Relaxed structures from a DFT study of the bcc Mo(110) / about 7 Å of melt-quenched MoO2 / fcc Rh(111) junction

They can include metastable forms and reference structures, such as a clean host or a free molecule. Learned potentials proposed many of the starting structures, and made any amorphous part.

The stack (Mo88O36Rh75, net moment 8.7 μB), relaxed in r2SCAN under constraints:
199
Lattice="8.1243 0 0 1.4299 11.8215 0 0 0 40" pbc="T T F"
Mo 1.502 0.422 6.5
Mo 4.506 1.267 6.5
Mo 7.509 2.111 6.5
Mo 2.389 2.955 6.5
Mo 5.392 3.8 6.5
Mo 8.396 4.644 6.5
Mo 3.275 5.489 6.5
Mo 6.279 6.333 6.5
Mo 1.158 7.177 6.5
Mo 4.162 8.022 6.5
Mo 7.166 8.866 6.5
Mo 2.045 9.711 6.5
Mo 5.049 10.555 6.5
Mo 8.052 11.399 6.5
Mo 0 0 8.751
Mo 3.004 0.844 8.751
Mo 6.007 1.689 8.751
Mo 0.887 2.533 8.751
Mo 3.89 3.378 8.751
Mo 6.894 4.222 8.751
Mo 1.773 5.066 8.751
Mo 4.777 5.911 8.751
Mo 7.781 6.755 8.751
Mo 2.66 7.6 8.751
Mo 5.664 8.444 8.751
Mo 8.667 9.288 8.751
Mo 3.547 10.133 8.751
Mo 6.551 10.977 8.751
Mo 1.502 0.422 10.99
Mo 4.504 1.274 10.996
Mo 7.512 2.107 10.988
Mo 2.378 2.971 11.012
Mo 5.393 3.804 10.989
Mo 8.395 4.653 11.008
Mo 3.283 5.489 11.001
Mo 6.281 6.339 10.995
Mo 1.163 7.17 11.009
Mo 4.159 8.028 10.991
Mo 7.165 8.857 11.008
Mo 2.035 9.714 10.996
Mo 5.041 10.55 10.994
Mo 8.047 11.395 10.989
Mo 2.997 0.829 13.234
Mo 6.031 1.671 13.209
Mo 6.931 4.193 13.215
Mo 4.786 5.878 13.226
Mo 1.433 11.798 13.249
Mo 0.92 2.531 13.27
Mo 3.921 3.375 13.278
Mo 1.785 5.053 13.337
Mo 7.764 6.729 13.296
Mo 2.643 7.577 13.253
Mo 5.667 8.417 13.256
Mo 8.654 9.255 13.273
Mo 3.535 10.103 13.267
Mo 6.548 10.93 13.251
Mo 4.506 1.148 15.366
Mo 6.383 6.15 15.438
Mo 1.51 0.36 15.524
Mo 7.516 2.094 15.484
Mo 5.416 3.75 15.468
Mo 4.194 7.802 15.475
Mo 4.936 10.386 15.514
Mo 8.096 11.249 15.464
Mo 2.445 2.845 15.583
Mo 8.505 4.578 15.553
Mo 3.349 5.409 15.567
Mo 1.211 7.105 15.583
Mo 7.138 8.724 15.6
Mo 2.075 9.59 15.557
O 7.905 0.514 16.598
O 5.803 2.154 16.689
O 6.335 11.464 16.671
O 3.007 1.345 16.824
O 2.652 8.108 16.832
O 5.38 8.873 16.808
O 3.975 4.016 16.926
O 1.756 5.68 16.878
O 7.534 7.165 16.908
O 8.485 9.826 16.896
O 3.203 10.718 16.892
O 0.712 3.076 16.952
Mo 4.52 0.674 18.335
Mo 4.287 7.69 18.28
O 5.59 5.773 18.46
O 8.393 5.027 18.794
O 0.382 1.121 18.866
Mo 8.294 2.936 18.865
Mo 4.617 4.183 18.912
Mo 7.383 6.724 18.962
Mo 8.569 10.022 18.989
Mo 2.448 11.057 18.974
O 7.416 11.649 18.965
O 4.393 2.285 19.139
Mo 1.808 6.261 19.125
O 8.925 8.063 19.14
O 4.684 11.693 19.134
O 6.621 3.267 19.227
O 2.915 4.626 19.215
O 3.543 9.357 19.166
O 5.934 8.135 19.412
O 3.594 6.927 19.994
O 1.286 3.031 20.28
O 7.082 6.164 20.847
Mo 4.465 8.621 20.763
O 7.943 9.891 20.992
O 2.802 11.484 20.959
O 4.715 4.288 21.228
O 1.552 6.078 21.185
O 5.292 10.368 21.349
O 6.56 1.06 21.436
O 3.287 1.954 21.549
O 2.819 8.797 21.867
Mo 2.926 5.049 22.099
Mo 2.997 0.118 22.17
Mo 8.132 0.181 22.245
Mo 5.147 2.223 22.221
Mo 1.593 2.909 22.197
O 7.751 3.431 22.187
Mo 5.581 5.828 22.231
O 5.381 7.739 22.231
Mo 6.87 11.292 22.151
Mo 8.169 5.294 22.264
Mo 1.137 9.364 22.288
Rh 1.405 1.157 24.216
Rh 8.28 8.224 24.235
Rh 4.147 1.143 24.332
Rh 6.767 1.13 24.326
Rh 5.474 3.507 24.254
Rh 8.185 3.491 24.295
Rh 2.831 3.558 24.33
Rh 1.481 5.898 24.322
Rh 4.122 5.89 24.336
Rh 5.505 8.239 24.321
Rh 6.906 10.511 24.324
Rh 4.196 10.643 24.335
Rh 6.868 5.9 24.366
Rh 2.855 8.26 24.367
Rh 1.506 10.6 24.389
Rh 5.46 0.329 26.545
Rh 2.733 0.35 26.536
Rh 1.396 2.715 26.517
Rh 4.105 2.723 26.542
Rh 6.824 2.719 26.545
Rh 5.494 5.078 26.548
Rh 1.46 7.444 26.522
Rh 4.168 7.431 26.535
Rh 6.869 7.444 26.534
Rh 5.524 9.785 26.521
Rh 8.165 0.375 26.564
Rh 2.772 5.068 26.579
Rh 8.214 5.061 26.554
Rh 2.823 9.813 26.553
Rh 8.236 9.796 26.57
Rh 2.77 1.911 28.706
Rh 5.477 1.916 28.722
Rh 8.185 1.935 28.728
Rh 1.435 4.283 28.74
Rh 4.144 4.281 28.733
Rh 6.844 4.295 28.719
Rh 2.804 6.658 28.72
Rh 5.505 6.666 28.737
Rh 8.224 6.66 28.707
Rh 1.468 9.012 28.741
Rh 4.17 9.019 28.741
Rh 6.876 9.012 28.726
Rh 2.825 11.372 28.727
Rh 5.54 11.38 28.717
Rh 8.243 11.37 28.723
Rh 1.419 1.13 30.882
Rh 4.127 1.13 30.882
Rh 6.835 1.13 30.882
Rh 2.788 3.494 30.882
Rh 5.496 3.494 30.882
Rh 8.204 3.494 30.882
Rh 1.449 5.858 30.882
Rh 4.157 5.858 30.882
Rh 6.865 5.858 30.882
Rh 2.818 8.222 30.882
Rh 5.526 8.222 30.882
Rh 8.234 8.222 30.882
Rh 1.479 10.587 30.882
Rh 4.187 10.587 30.882
Rh 6.896 10.587 30.882
Rh 0.063 0.337 33.062
Rh 2.771 0.337 33.062
Rh 5.479 0.337 33.062
Rh 1.432 2.702 33.062
Rh 4.14 2.702 33.062
Rh 6.848 2.702 33.062
Rh 2.801 5.066 33.062
Rh 5.509 5.066 33.062
Rh 8.217 5.066 33.062
Rh 1.462 7.43 33.062
Rh 4.17 7.43 33.062
Rh 6.879 7.43 33.062
Rh 2.832 9.794 33.062
Rh 5.54 9.794 33.062
Rh 8.248 9.794 33.062

The stack (Mo88O36Rh75, net moment 2 μB), relaxed in r2SCAN under constraints:
199
Lattice="8.1243 0 0 1.4299 11.8215 0 0 0 40" pbc="T T F"
Mo 1.502 0.422 6.5
Mo 4.506 1.267 6.5
Mo 7.509 2.111 6.5
Mo 2.389 2.955 6.5
Mo 5.392 3.8 6.5
Mo 8.396 4.644 6.5
Mo 3.275 5.489 6.5
Mo 6.279 6.333 6.5
Mo 1.158 7.177 6.5
Mo 4.162 8.022 6.5
Mo 7.166 8.866 6.5
Mo 2.045 9.711 6.5
Mo 5.049 10.555 6.5
Mo 8.052 11.399 6.5
Mo 0 0 8.751
Mo 3.004 0.844 8.751
Mo 6.007 1.689 8.751
Mo 0.887 2.533 8.751
Mo 3.89 3.378 8.751
Mo 6.894 4.222 8.751
Mo 1.773 5.066 8.751
Mo 4.777 5.911 8.751
Mo 7.781 6.755 8.751
Mo 2.66 7.6 8.751
Mo 5.664 8.444 8.751
Mo 8.667 9.288 8.751
Mo 3.547 10.133 8.751
Mo 6.551 10.977 8.751
Mo 1.503 0.417 11.015
Mo 4.502 1.261 10.995
Mo 7.504 2.111 10.996
Mo 2.384 2.95 11.003
Mo 5.386 3.806 10.997
Mo 8.386 4.645 10.998
Mo 3.268 5.491 10.982
Mo 6.285 6.333 10.988
Mo 1.17 7.172 10.99
Mo 4.168 8.025 11.005
Mo 7.17 8.866 10.998
Mo 2.048 9.717 11.003
Mo 5.043 10.569 10.998
Mo 8.055 11.397 10.99
Mo 5.999 1.666 13.238
Mo 3.884 3.333 13.218
Mo 2.653 7.624 13.226
Mo 5.672 8.453 13.221
Mo 8.717 9.252 13.232
Mo 3.012 0.809 13.311
Mo 0.868 2.514 13.275
Mo 6.89 4.186 13.254
Mo 1.751 5.048 13.259
Mo 4.769 5.905 13.25
Mo 7.793 6.722 13.263
Mo 3.584 10.104 13.339
Mo 6.554 10.951 13.254
Mo 1.466 11.794 13.264
Mo 3.275 5.459 15.28
Mo 6.248 6.309 15.341
Mo 7.257 8.701 15.426
Mo 8.096 11.265 15.379
Mo 4.577 1.169 15.521
Mo 2.246 2.873 15.494
Mo 5.418 3.734 15.456
Mo 1.607 0.284 15.634
Mo 7.483 2.001 15.556
Mo 8.355 4.6 15.616
Mo 1.266 7.05 15.616
Mo 4.203 7.903 15.575
Mo 2.197 9.611 15.616
Mo 5.128 10.383 15.681
O 6.562 4.868 16.645
O 3.653 4.019 16.659
O 8.492 9.773 16.729
O 7.93 0.45 16.796
O 2.942 1.462 16.818
O 6.557 11.533 16.816
O 0.62 2.956 16.922
O 5.734 8.642 16.893
O 5.809 2.346 16.954
O 2.536 8.115 16.982
O 3.539 10.685 17.031
O 0.789 5.847 17.16
Mo 3.666 2.799 18.226
Mo 8.202 11.242 18.211
O 6.487 6.592 18.851
Mo 8.393 6.044 19.032
O 8.471 7.975 18.973
O 6.821 10.152 19.018
O 1.56 10.323 19.005
Mo 0.469 2.385 19.124
Mo 6.175 2.905 19.131
O 2.147 3.513 19.147
O 7.701 4.179 19.068
O 4.703 4.436 19.062
Mo 2.295 8.448 19.074
Mo 6.15 8.369 19.052
O 1.596 0.803 19.219
O 2.453 6.372 19.177
O 4.306 8.819 19.199
O 4.578 1.559 19.317
O 7.033 1.041 19.417
Mo 3.442 10.749 19.414
Mo 3.241 4.908 20.115
Mo 6.915 11.713 20.309
O 5.101 11.184 20.578
O 6.393 8.399 20.936
O 8.728 5.668 20.985
O 6.023 3.397 21.083
O 2.157 8.365 21.083
O 8.375 2.585 21.367
O 3.308 3.362 21.442
O 2.899 10.85 21.375
O 8.082 10.693 21.469
O 3.295 5.927 21.692
O 6.121 5.872 21.725
O 4.883 0.984 22.016
Mo 7.449 4.414 22.226
Mo 1.371 9.787 22.229
Mo 2.961 0.1 22.318
Mo 4.699 4.531 22.33
Mo 1.951 2.385 22.379
Mo 1.39 7.045 22.362
Mo 6.531 1.943 22.533
Mo 6.899 7.49 22.452
Rh 7.538 1.15 24.44
Rh 0.723 3.588 24.355
Rh 3.387 3.62 24.43
Rh 6.112 3.601 24.443
Rh 8.84 8.364 24.434
Rh 2.115 10.677 24.38
Rh 4.802 10.687 24.423
Rh 4.744 1.204 24.456
Rh 7.562 5.916 24.454
Rh 2.114 5.974 24.468
Rh 4.777 5.964 24.502
Rh 3.456 8.302 24.489
Rh 6.106 8.365 24.469
Rh 7.526 10.66 24.504
Rh 2.059 1.245 24.554
Rh 0.683 2.012 26.707
Rh 3.41 2.011 26.669
Rh 6.117 1.999 26.667
Rh 2.039 4.364 26.659
Rh 4.77 4.372 26.67
Rh 7.453 4.35 26.673
Rh 3.421 6.742 26.678
Rh 6.15 6.727 26.683
Rh 8.849 6.718 26.675
Rh 2.089 9.099 26.653
Rh 4.764 9.093 26.699
Rh 7.485 9.094 26.67
Rh 3.463 11.442 26.695
Rh 8.87 11.438 26.667
Rh 6.162 11.459 26.653
Rh 0.671 0.417 28.847
Rh 6.091 0.423 28.849
Rh 4.755 2.806 28.838
Rh 2.077 7.524 28.85
Rh 7.497 7.531 28.837
Rh 6.141 9.888 28.848
Rh 3.394 0.433 28.861
Rh 2.057 2.788 28.858
Rh 7.457 2.788 28.855
Rh 0.708 5.154 28.854
Rh 3.405 5.169 28.853
Rh 6.123 5.162 28.857
Rh 4.784 7.516 28.865
Rh 3.431 9.884 28.879
Rh 8.86 9.877 28.852
Rh 2.029 1.223 31.011
Rh 4.738 1.223 31.011
Rh 7.446 1.223 31.011
Rh 0.691 3.587 31.011
Rh 3.399 3.587 31.011
Rh 6.107 3.587 31.011
Rh 2.06 5.951 31.011
Rh 4.768 5.951 31.011
Rh 7.476 5.951 31.011
Rh 3.429 8.316 31.011
Rh 6.137 8.316 31.011
Rh 8.845 8.316 31.011
Rh 2.09 10.68 31.011
Rh 4.798 10.68 31.011
Rh 7.506 10.68 31.011
Rh 0.677 2.015 33.191
Rh 3.385 2.015 33.191
Rh 6.093 2.015 33.191
Rh 2.046 4.379 33.191
Rh 4.754 4.379 33.191
Rh 7.463 4.379 33.191
Rh 3.416 6.744 33.191
Rh 6.124 6.744 33.191
Rh 8.832 6.744 33.191
Rh 2.077 9.108 33.191
Rh 4.785 9.108 33.191
Rh 7.493 9.108 33.191
Rh 3.446 11.472 33.191
Rh 6.154 11.472 33.191
Rh 8.862 11.472 33.191

The stack (Mo88O36Rh75, net moment 3.2 μB), relaxed in r2SCAN under constraints:
199
Lattice="8.1243 0 0 1.4299 11.8215 0 0 0 40" pbc="T T F"
Mo 1.502 0.422 6.5
Mo 4.506 1.267 6.5
Mo 7.509 2.111 6.5
Mo 2.389 2.955 6.5
Mo 5.392 3.8 6.5
Mo 8.396 4.644 6.5
Mo 3.275 5.489 6.5
Mo 6.279 6.333 6.5
Mo 1.158 7.177 6.5
Mo 4.162 8.022 6.5
Mo 7.166 8.866 6.5
Mo 2.045 9.711 6.5
Mo 5.049 10.555 6.5
Mo 8.052 11.399 6.5
Mo 0 0 8.751
Mo 3.004 0.844 8.751
Mo 6.007 1.689 8.751
Mo 0.887 2.533 8.751
Mo 3.89 3.378 8.751
Mo 6.894 4.222 8.751
Mo 1.773 5.066 8.751
Mo 4.777 5.911 8.751
Mo 7.781 6.755 8.751
Mo 2.66 7.6 8.751
Mo 5.664 8.444 8.751
Mo 8.667 9.288 8.751
Mo 3.547 10.133 8.751
Mo 6.551 10.977 8.751
Mo 1.503 0.417 11.014
Mo 4.501 1.262 10.996
Mo 7.503 2.111 10.995
Mo 2.384 2.951 11.002
Mo 5.386 3.805 10.996
Mo 8.386 4.646 10.999
Mo 3.268 5.491 10.983
Mo 6.285 6.333 10.989
Mo 1.17 7.171 10.99
Mo 4.169 8.025 11.005
Mo 7.171 8.866 10.999
Mo 2.047 9.717 11.003
Mo 5.043 10.567 10.998
Mo 8.054 11.396 10.99
Mo 5.999 1.665 13.237
Mo 3.882 3.334 13.218
Mo 4.77 5.906 13.25
Mo 2.654 7.625 13.227
Mo 5.673 8.452 13.225
Mo 8.717 9.251 13.234
Mo 3.013 0.809 13.305
Mo 0.866 2.515 13.275
Mo 6.889 4.187 13.256
Mo 1.749 5.048 13.261
Mo 7.794 6.722 13.267
Mo 3.586 10.103 13.337
Mo 6.557 10.949 13.252
Mo 1.466 11.795 13.262
Mo 3.275 5.462 15.278
Mo 6.249 6.308 15.347
Mo 7.265 8.7 15.435
Mo 8.1 11.264 15.384
Mo 4.58 1.166 15.511
Mo 2.238 2.871 15.488
Mo 5.421 3.734 15.453
Mo 1.606 0.284 15.618
Mo 7.484 2.003 15.56
Mo 8.352 4.601 15.624
Mo 1.27 7.046 15.627
Mo 4.206 7.898 15.577
Mo 2.19 9.604 15.614
Mo 5.137 10.385 15.671
O 3.635 4.03 16.645
O 6.556 4.866 16.655
O 8.497 9.777 16.743
O 7.938 0.452 16.794
O 2.951 1.461 16.81
O 6.562 11.537 16.811
O 0.622 2.952 16.939
O 5.737 8.65 16.895
O 5.77 2.349 16.974
O 2.538 8.118 16.987
O 3.534 10.672 16.979
O 0.784 5.843 17.176
Mo 3.756 2.778 18.199
Mo 8.226 11.255 18.219
O 6.494 6.603 18.866
Mo 8.413 6.046 19.045
O 8.476 7.972 18.999
O 6.84 10.17 19.026
O 1.588 10.347 19.018
Mo 0.523 2.39 19.09
O 2.224 3.496 19.123
O 7.718 4.184 19.115
O 4.681 4.452 19.116
Mo 6.173 8.381 19.059
Mo 2.31 8.464 19.088
O 1.656 0.783 19.229
Mo 6.139 2.912 19.168
O 2.463 6.389 19.189
O 4.32 8.858 19.218
O 4.576 1.497 19.339
O 7.077 1.078 19.42
Mo 3.462 10.759 19.518
Mo 3.223 4.935 20.16
Mo 6.934 11.733 20.312
O 5.143 11.14 20.663
O 8.803 5.627 21.006
O 6.415 8.412 20.951
O 6.034 3.417 21.127
O 2.151 8.38 21.104
O 8.404 2.59 21.391
O 2.924 10.859 21.432
O 3.307 3.394 21.478
O 8.104 10.698 21.49
O 6.154 5.883 21.73
O 3.315 5.96 21.719
O 4.922 1.003 22.029
Mo 7.482 4.421 22.238
Mo 1.372 9.794 22.264
Mo 3.026 0.126 22.367
Mo 1.972 2.391 22.419
Mo 4.716 4.56 22.359
Mo 1.393 7.055 22.388
Mo 6.577 1.947 22.547
Mo 6.904 7.503 22.469
Rh 0.74 3.598 24.383
Rh 2.124 10.687 24.42
Rh 4.752 1.219 24.485
Rh 7.548 1.163 24.47
Rh 3.405 3.634 24.458
Rh 6.127 3.609 24.46
Rh 7.578 5.926 24.471
Rh 2.128 5.986 24.495
Rh 4.795 5.977 24.526
Rh 3.471 8.313 24.517
Rh 6.119 8.374 24.496
Rh 8.851 8.377 24.46
Rh 4.814 10.696 24.461
Rh 7.537 10.673 24.534
Rh 2.068 1.253 24.593
Rh 0.697 2.024 26.741
Rh 3.425 2.024 26.7
Rh 6.134 2.012 26.696
Rh 2.055 4.375 26.685
Rh 4.788 4.383 26.696
Rh 7.468 4.363 26.696
Rh 6.166 6.738 26.709
Rh 8.863 6.729 26.7
Rh 3.436 6.752 26.705
Rh 2.102 9.109 26.682
Rh 4.778 9.104 26.728
Rh 7.498 9.106 26.699
Rh 8.883 11.449 26.7
Rh 3.478 11.453 26.729
Rh 6.177 11.474 26.685
Rh 0.685 0.429 28.877
Rh 3.409 0.445 28.891
Rh 6.106 0.435 28.878
Rh 2.072 2.801 28.887
Rh 4.77 2.819 28.867
Rh 7.472 2.802 28.884
Rh 0.723 5.166 28.881
Rh 3.42 5.181 28.88
Rh 6.138 5.174 28.884
Rh 2.091 7.535 28.878
Rh 4.799 7.527 28.893
Rh 7.512 7.542 28.865
Rh 3.445 9.894 28.908
Rh 6.155 9.9 28.877
Rh 8.874 9.888 28.881
Rh 2.044 1.235 31.04
Rh 4.752 1.235 31.04
Rh 7.46 1.235 31.04
Rh 0.705 3.6 31.04
Rh 3.413 3.6 31.04
Rh 6.121 3.6 31.04
Rh 2.074 5.964 31.04
Rh 4.782 5.964 31.04
Rh 7.49 5.964 31.04
Rh 3.443 8.328 31.04
Rh 6.151 8.328 31.04
Rh 8.859 8.328 31.04
Rh 2.104 10.693 31.04
Rh 4.812 10.693 31.04
Rh 7.521 10.693 31.04
Rh 0.691 2.028 33.22
Rh 3.399 2.028 33.22
Rh 6.108 2.028 33.22
Rh 2.061 4.392 33.22
Rh 4.769 4.392 33.22
Rh 7.477 4.392 33.22
Rh 3.43 6.756 33.22
Rh 6.138 6.756 33.22
Rh 8.846 6.756 33.22
Rh 2.091 9.121 33.22
Rh 4.799 9.121 33.22
Rh 7.507 9.121 33.22
Rh 3.46 11.485 33.22
Rh 6.168 11.485 33.22
Rh 8.876 11.485 33.22

One of the parted halves (Mo78O25), relaxed in r2SCAN with the first 28 atoms held:
103
Lattice="8.1243 0 0 1.4299 11.8215 0 0 0 40" pbc="T T F"
Mo 1.502 0.422 6.5
Mo 4.506 1.267 6.5
Mo 7.509 2.111 6.5
Mo 2.389 2.955 6.5
Mo 5.392 3.8 6.5
Mo 8.396 4.644 6.5
Mo 3.275 5.489 6.5
Mo 6.279 6.333 6.5
Mo 1.158 7.177 6.5
Mo 4.162 8.022 6.5
Mo 7.166 8.866 6.5
Mo 2.045 9.711 6.5
Mo 5.049 10.555 6.5
Mo 8.052 11.399 6.5
Mo 0 0 8.751
Mo 3.004 0.844 8.751
Mo 6.007 1.689 8.751
Mo 0.887 2.533 8.751
Mo 3.89 3.378 8.751
Mo 6.894 4.222 8.751
Mo 1.773 5.066 8.751
Mo 4.777 5.911 8.751
Mo 7.781 6.755 8.751
Mo 2.66 7.6 8.751
Mo 5.664 8.444 8.751
Mo 8.667 9.288 8.751
Mo 3.547 10.133 8.751
Mo 6.551 10.977 8.751
Mo 1.512 0.419 10.989
Mo 4.511 1.264 11.001
Mo 7.51 2.127 10.985
Mo 2.393 2.956 11.002
Mo 5.388 3.816 10.996
Mo 8.404 4.644 11.001
Mo 3.273 5.502 11.006
Mo 6.28 6.331 11.007
Mo 1.15 7.178 11.017
Mo 4.149 8.021 11.002
Mo 7.16 8.865 11.005
Mo 2.062 9.697 11.005
Mo 5.059 10.556 10.995
Mo 8.071 11.386 10.989
Mo 8.118 0.024 13.208
Mo 5.993 1.681 13.203
Mo 0.892 2.54 13.246
Mo 3.898 3.375 13.231
Mo 6.512 10.989 13.25
Mo 2.997 0.849 13.282
Mo 6.894 4.223 13.272
Mo 1.777 5.072 13.287
Mo 4.791 5.916 13.265
Mo 7.809 6.727 13.265
Mo 2.689 7.578 13.333
Mo 5.68 8.419 13.259
Mo 8.677 9.277 13.267
Mo 3.525 10.154 13.276
Mo 7.558 2.126 15.409
Mo 5.428 3.782 15.368
Mo 7.172 8.855 15.372
Mo 2.04 9.741 15.418
Mo 8.09 11.448 15.384
Mo 2.438 2.967 15.483
Mo 3.26 5.414 15.531
Mo 4.102 8.089 15.521
Mo 5.102 10.512 15.505
Mo 1.567 0.378 15.593
Mo 4.511 1.327 15.557
Mo 8.463 4.613 15.581
Mo 6.267 6.348 15.564
Mo 1.113 7.216 15.643
O 0.789 2.925 16.71
O 4.577 6.507 16.672
O 6.85 10.363 16.697
O 3.204 0.179 16.799
O 6.344 1.101 16.803
O 1.503 11.21 16.811
O 6.652 4.74 16.933
O 2.466 8.374 16.938
O 3.962 2.681 17.031
O 1.639 5.673 16.967
O 7.456 7.55 16.969
Mo 8.28 11.701 18.358
O 3.332 10.473 18.65
Mo 7.244 8.258 18.83
O 5.056 0.506 18.918
Mo 3.932 2.324 18.906
Mo 6.64 4.699 18.856
Mo 1.981 5.555 18.905
O 8.667 9.831 18.878
O 2.964 4.058 19.006
Mo 2.376 8.787 19.039
O 8.417 4.656 19.144
O 3.432 6.874 19.058
O 0.902 7.367 19.235
O 6.259 6.458 19.279
O 7.764 0.761 19.425
O 2.321 1.505 19.413
O 5.634 3.308 19.414
O 5.893 9.568 19.398
Mo 4.679 11.614 19.366
Mo 4.944 7.923 19.666
O 3.209 8.775 20.587
O 4.788 11.451 21.027

One of the parted halves (Mo78O25, net moment 0.8 μB), relaxed in r2SCAN with the first 28 atoms held:
103
Lattice="8.1243 0 0 1.4299 11.8215 0 0 0 40" pbc="T T F"
Mo 1.502 0.422 6.5
Mo 4.506 1.267 6.5
Mo 7.509 2.111 6.5
Mo 2.389 2.955 6.5
Mo 5.392 3.8 6.5
Mo 8.396 4.644 6.5
Mo 3.275 5.489 6.5
Mo 6.279 6.333 6.5
Mo 1.158 7.177 6.5
Mo 4.162 8.022 6.5
Mo 7.166 8.866 6.5
Mo 2.045 9.711 6.5
Mo 5.049 10.555 6.5
Mo 8.052 11.399 6.5
Mo 0 0 8.751
Mo 3.004 0.844 8.751
Mo 6.007 1.689 8.751
Mo 0.887 2.533 8.751
Mo 3.89 3.378 8.751
Mo 6.894 4.222 8.751
Mo 1.773 5.066 8.751
Mo 4.777 5.911 8.751
Mo 7.781 6.755 8.751
Mo 2.66 7.6 8.751
Mo 5.664 8.444 8.751
Mo 8.667 9.288 8.751
Mo 3.547 10.133 8.751
Mo 6.551 10.977 8.751
Mo 1.512 0.421 10.989
Mo 4.511 1.265 11.003
Mo 7.51 2.128 10.986
Mo 2.393 2.956 11.005
Mo 5.389 3.815 10.997
Mo 8.403 4.644 11.003
Mo 3.272 5.5 11.006
Mo 6.279 6.329 11.008
Mo 1.149 7.176 11.014
Mo 4.147 8.02 11.001
Mo 7.16 8.865 11.004
Mo 2.061 9.698 11.003
Mo 5.059 10.556 10.993
Mo 8.071 11.388 10.989
Mo 8.116 0.028 13.208
Mo 5.989 1.687 13.213
Mo 0.889 2.541 13.248
Mo 3.895 3.374 13.236
Mo 6.513 10.992 13.247
Mo 2.994 0.85 13.282
Mo 6.891 4.223 13.281
Mo 1.777 5.07 13.287
Mo 4.794 5.908 13.266
Mo 7.812 6.724 13.267
Mo 2.693 7.575 13.322
Mo 5.685 8.417 13.253
Mo 8.681 9.275 13.264
Mo 3.525 10.155 13.271
Mo 7.554 2.132 15.414
Mo 5.405 3.787 15.408
Mo 7.177 8.851 15.366
Mo 2.042 9.74 15.412
Mo 8.094 11.449 15.381
Mo 2.439 2.956 15.49
Mo 3.248 5.417 15.533
Mo 4.102 8.08 15.499
Mo 5.103 10.509 15.492
Mo 1.574 0.381 15.595
Mo 4.516 1.322 15.562
Mo 8.468 4.611 15.592
Mo 6.273 6.35 15.561
Mo 1.122 7.218 15.649
O 0.787 2.922 16.717
O 4.577 6.514 16.666
O 6.847 10.359 16.672
O 3.206 0.155 16.803
O 6.33 1.099 16.803
O 1.51 11.206 16.802
O 6.656 4.761 16.918
O 7.491 7.531 16.938
O 2.493 8.384 16.925
O 3.969 2.673 17.033
O 1.626 5.676 16.966
Mo 8.32 11.712 18.374
O 3.207 10.464 18.698
Mo 7.214 8.273 18.829
O 5.058 0.423 18.932
Mo 3.927 2.217 18.902
Mo 6.569 4.697 18.867
Mo 1.94 5.467 18.937
O 8.617 9.824 18.896
O 3.368 6.865 19.007
Mo 2.361 8.759 19.021
O 2.977 4.012 19.134
O 8.358 4.654 19.217
O 0.909 7.381 19.155
O 2.282 1.426 19.301
O 6.182 6.497 19.263
O 5.719 9.563 19.315
O 5.609 3.239 19.352
Mo 4.691 11.533 19.39
O 7.749 0.759 19.492
Mo 4.818 7.916 19.714
O 3.123 8.713 20.63
O 4.755 11.461 21.054

One of the parted halves (Mo10O11Rh75), relaxed in r2SCAN with the first 30 atoms held:
96
Lattice="8.1243 0 0 1.4299 11.8215 0 0 0 40" pbc="T T F"
Rh 1.346 2.158 31.112
Rh 4.054 2.158 31.112
Rh 6.762 2.158 31.112
Rh 2.715 4.522 31.112
Rh 5.423 4.522 31.112
Rh 8.131 4.522 31.112
Rh 1.376 6.886 31.112
Rh 4.084 6.886 31.112
Rh 6.792 6.886 31.112
Rh 2.745 9.251 31.112
Rh 5.453 9.251 31.112
Rh 8.162 9.251 31.112
Rh 1.406 11.615 31.112
Rh 4.115 11.615 31.112
Rh 6.823 11.615 31.112
Rh 2.698 1.366 33.292
Rh 5.406 1.366 33.292
Rh 8.114 1.366 33.292
Rh 1.359 3.73 33.292
Rh 4.067 3.73 33.292
Rh 6.775 3.73 33.292
Rh 2.728 6.094 33.292
Rh 5.437 6.094 33.292
Rh 8.145 6.094 33.292
Rh 1.39 8.458 33.292
Rh 4.098 8.458 33.292
Rh 6.806 8.458 33.292
Rh 2.759 10.823 33.292
Rh 5.467 10.823 33.292
Rh 8.175 10.823 33.292
O 4.307 6.568 21.442
O 1.402 7.017 21.449
O 7.817 8.955 21.42
O 5.102 9.493 21.412
O 6.876 11.633 21.458
O 7.362 1.56 21.596
O 1.679 1.974 21.563
O 4.425 2.489 21.569
O 1.559 4.521 21.617
O 1.898 10.444 21.646
O 6.934 4.534 21.658
Mo 6.681 10.021 22.324
Mo 5.633 1.422 22.433
Mo 8.316 3.126 22.371
Mo 8.173 5.895 22.413
Mo 3.643 9.962 22.431
Mo 0.916 0.405 22.47
Mo 2.941 3.261 22.529
Mo 5.589 5.731 22.501
Mo 2.807 5.937 22.485
Mo 1.354 8.665 22.464
Rh 6.782 6.921 24.397
Rh 4.093 11.646 24.351
Rh 6.78 2.224 24.528
Rh 5.383 4.491 24.528
Rh 1.382 6.91 24.513
Rh 5.424 9.306 24.527
Rh 8.094 9.298 24.485
Rh 6.805 11.64 24.492
Rh 9.489 11.667 24.521
Rh 1.363 2.198 24.561
Rh 4.072 2.165 24.59
Rh 8.13 4.519 24.584
Rh 4.096 6.903 24.573
Rh 2.753 9.249 24.623
Rh 2.696 4.526 24.669
Rh 6.785 8.451 26.743
Rh 5.447 10.834 26.747
Rh 8.146 10.824 26.748
Rh 2.7 1.361 26.76
Rh 5.414 1.381 26.807
Rh 8.107 1.373 26.775
Rh 1.349 3.748 26.824
Rh 4.057 3.729 26.826
Rh 6.762 3.762 26.779
Rh 2.725 6.138 26.81
Rh 5.427 6.095 26.765
Rh 8.129 6.13 26.761
Rh 1.352 8.463 26.794
Rh 4.08 8.462 26.795
Rh 2.738 10.838 26.773
Rh 1.338 0.588 28.954
Rh 4.043 0.572 28.955
Rh 6.749 0.578 28.964
Rh 2.698 2.939 28.975
Rh 5.412 2.95 28.973
Rh 8.113 2.94 28.964
Rh 1.362 5.323 28.964
Rh 4.075 5.317 28.97
Rh 6.779 5.323 28.96
Rh 2.726 7.689 28.98
Rh 5.441 7.678 28.956
Rh 8.133 7.689 28.963
Rh 6.798 10.046 28.966
Rh 1.39 10.056 28.954
Rh 4.098 10.051 28.958
